Relaxed crystal structures

Rh2Th3B2N3 (I4/mmm), relaxed in r2SCAN:
{"group": "I4/mmm", "cell": {"a": 3.787, "c": 20.141}, "sites": [["Rh", "4d", 0, 0.5, 0.25], ["Th", "2a", 0, 0, 0], ["Th", "4e", 0, 0, 0.3725], ["B", "4e", 0, 0, 0.1947], ["N", "2b", 0, 0, 0.5], ["N", "4e", 0, 0, 0.1204]]}

KB4N4 (P-6m2), relaxed in r2SCAN:
{"group": "P-6m2", "cell": {"a": 4.998, "c": 8.212}, "sites": [["K", "1b", 0, 0, 0.5], ["B", "1e", "2/3", "1/3", 0], ["B", "3j", 0.1668, 0.8332, 0], ["N", "1c", "1/3", "2/3", 0], ["N", "3j", 0.8334, 0.1666, 0]]}

K4B3N3 (P321), relaxed in r2SCAN:
{"group": "P321", "cell": {"a": 4.353, "c": 20.518}, "sites": [["K", "2c", 0, 0, 0.2088], ["K", "2d", "1/3", "2/3", 0.4022], ["B", "3e", 0.3334, 0, 0], ["N", "3e", 0.6668, 0, 0]]}

Zn8BN (P3m1), relaxed in r2SCAN:
{"group": "P3m1", "cell": {"a": 2.559, "c": 24.631}, "sites": [["N", "1a", 0, 0, 0], ["B", "1c", "2/3", "1/3", 0], ["Zn", "1a", 0, 0, 0.1432], ["Zn", "1b", "1/3", "2/3", 0.2449], ["Zn", "1a", 0, 0, 0.343], ["Zn", "1b", "1/3", "2/3", 0.4431], ["Zn", "1a", 0, 0, 0.5462], ["Zn", "1b", "1/3", "2/3", 0.6465], ["Zn", "1a", 0, 0, 0.7445], ["Zn", "1b", "1/3", "2/3", 0.8458]]}

K2Na2B3N3 (P321), relaxed in r2SCAN:
{"group": "P321", "cell": {"a": 4.333, "c": 18.215}, "sites": [["K", "2c", 0, 0, 0.2351], ["Na", "2d", "1/3", "2/3", 0.4226], ["B", "3e", 0.3334, 0, 0], ["N", "3e", 0.6668, 0, 0]]}

K3NaB3N3 (P3), relaxed in r2SCAN:
{"group": "P3", "cell": {"a": 4.343, "c": 19.399}, "sites": [["K", "1a", 0, 0, 0.2208], ["Na", "1b", "1/3", "2/3", 0.3932], ["K", "1c", "2/3", "1/3", 0.567], ["K", "1a", 0, 0, 0.7736], ["B", "3d", 0.3334, 0, -0.0032], ["N", "3d", 0.6668, 0, -0.0032]]}

Zn8BN (P3m1), relaxed in r2SCAN:
{"group": "P3m1", "cell": {"a": 2.531, "c": 26.141}, "sites": [["N", "1a", 0, 0, 0], ["B", "1c", "2/3", "1/3", 0], ["Zn", "1a", 0, 0, 0.1353], ["Zn", "1b", "1/3", "2/3", 0.2354], ["Zn", "1c", "2/3", "1/3", 0.3384], ["Zn", "1a", 0, 0, 0.4428], ["Zn", "1b", "1/3", "2/3", 0.5484], ["Zn", "1c", "2/3", "1/3", 0.6529], ["Zn", "1a", 0, 0, 0.7558], ["Zn", "1b", "1/3", "2/3", 0.8555]]}

KBN (P-6), relaxed in r2SCAN:
{"group": "P-6", "cell": {"a": 4.347, "c": 16.563}, "sites": [["K", "2g", 0, 0, 0.2599], ["K", "1d", "1/3", "2/3", 0.5], ["B", "3j", 0.3334, 0, 0], ["N", "3j", 0.6668, 0, 0]]}

YNiBN (P4/nmm), relaxed in r2SCAN:
{"group": "P4/nmm", "origin": 2, "cell": {"a": 3.471, "c": 7.53}, "sites": [["Ni", "2a", 0.75, 0.25, 0], ["B", "2c", 0.25, 0.25, 0.1606], ["N", "2c", 0.25, 0.25, 0.3551], ["Y", "2c", 0.25, 0.25, 0.6686]]}

Zn8BN (P3m1), relaxed in PBEsol:
{"group": "P3m1", "cell": {"a": 2.558, "c": 24.202}, "sites": [["N", "1a", 0, 0, 0], ["B", "1c", "2/3", "1/3", 0], ["Zn", "1a", 0, 0, 0.1407], ["Zn", "1b", "1/3", "2/3", 0.2422], ["Zn", "1a", 0, 0, 0.3409], ["Zn", "1b", "1/3", "2/3", 0.4414], ["Zn", "1a", 0, 0, 0.5438], ["Zn", "1b", "1/3", "2/3", 0.6444], ["Zn", "1a", 0, 0, 0.7431], ["Zn", "1b", "1/3", "2/3", 0.8444]]}
